Relaxed structures: Mo6PtGa

One point defect at a time was put into Mo6PtGa: Mo-on-Ga antisite; Ga-on-Mo antisite; Pt vacancy. The perfect cell has 32 atoms. Its lattice was held, and the atoms relaxed.

A neutral Mo-on-Ga antisite in Mo6PtGa (Pm-3), 32-atom cell, relaxed in r2SCAN:
{"group": "Im-3", "cell": {"a": 9.928}, "sites": [["Ga", "6b", 0, 0, 0.5], ["Mo", "2a", 0, 0, 0], ["Mo", "24g", 0, 0.2487, 0.3766], ["Mo", "24g", 0, 0.2517, 0.1232], ["Pt", "8c", 0.25, 0.25, 0.25]]}

A neutral Mo-on-Ga antisite in Mo6PtGa (Pm-3), 32-atom cell, relaxed in PBEsol:
{"group": "Im-3", "cell": {"a": 9.874}, "sites": [["Ga", "6b", 0, 0, 0.5], ["Mo", "2a", 0, 0, 0], ["Mo", "24g", 0, 0.2488, 0.3765], ["Mo", "24g", 0, 0.2516, 0.1233], ["Pt", "8c", 0.25, 0.25, 0.25]]}

A neutral Ga-on-Mo antisite in Mo6PtGa (Pm-3), 32-atom cell, relaxed in r2SCAN:
{"group": "Imm2", "cell": {"a": 9.928, "b": 9.928, "c": 9.928}, "sites": [["Ga", "2b", 0, 0.5, 0.1295], ["Ga", "4d", 0, 0.2494, 0.9994], ["Ga", "4d", 0, 0.2495, 0.5011], ["Mo", "2a", 0, 0, 0.1223], ["Mo", "2a", 0, 0, 0.3781], ["Mo", "2a", 0, 0, 0.6226], ["Mo", "2a", 0, 0, 0.876], ["Mo", "2b", 0, 0.5, 0.3834], ["Mo", "2b", 0, 0.5, 0.6249], ["Mo", "2b", 0, 0.5, 0.8744], ["Mo", "8e", 0.1224, 0.2505, 0.7511], ["Mo", "8e", 0.1228, 0.2486, 0.2515], ["Mo", "8e", 0.2484, 0.1282, 0.4974], ["Mo", "8e", 0.2495, 0.1266, 0.9989], ["Pt", "4c", 0.2491, 0, 0.7466], ["Pt", "4c", 0.2495, 0.5, 0.7497]]}

A neutral Ga-on-Mo antisite in Mo6PtGa (Pm-3), 32-atom cell, relaxed in PBEsol:
{"group": "Imm2", "cell": {"a": 9.874, "b": 9.874, "c": 9.874}, "sites": [["Ga", "2b", 0, 0.5, 0.1296], ["Ga", "4d", 0, 0.2495, 0.5011], ["Ga", "4d", 0, 0.2496, 0.9993], ["Mo", "2a", 0, 0, 0.1223], ["Mo", "2a", 0, 0, 0.3777], ["Mo", "2a", 0, 0, 0.6225], ["Mo", "2a", 0, 0, 0.8758], ["Mo", "2b", 0, 0.5, 0.3829], ["Mo", "2b", 0, 0.5, 0.625], ["Mo", "2b", 0, 0.5, 0.8746], ["Mo", "8e", 0.1228, 0.2503, 0.7511], ["Mo", "8e", 0.123, 0.2484, 0.2512], ["Mo", "8e", 0.2483, 0.128, 0.4975], ["Mo", "8e", 0.2496, 0.1264, 0.999], ["Pt", "4c", 0.2488, 0, 0.7471], ["Pt", "4c", 0.2492, 0.5, 0.75]]}

A neutral Pt vacancy in Mo6PtGa (Pm-3), 32-atom cell, relaxed in r2SCAN:
{"group": "Im-3", "cell": {"a": 9.928}, "sites": [["Ga", "8c", 0.25, 0.25, 0.25], ["Mo", "24g", 0, 0.1259, 0.2441], ["Mo", "24g", 0, 0.3728, 0.2514], ["Pt", "6b", 0, 0, 0.5]]}

A neutral Pt vacancy in Mo6PtGa (Pm-3), 32-atom cell, relaxed in PBEsol:
{"group": "Im-3", "cell": {"a": 9.874}, "sites": [["Ga", "8c", 0.25, 0.25, 0.25], ["Mo", "24g", 0, 0.1256, 0.2444], ["Mo", "24g", 0, 0.3727, 0.2513], ["Pt", "6b", 0, 0, 0.5]]}
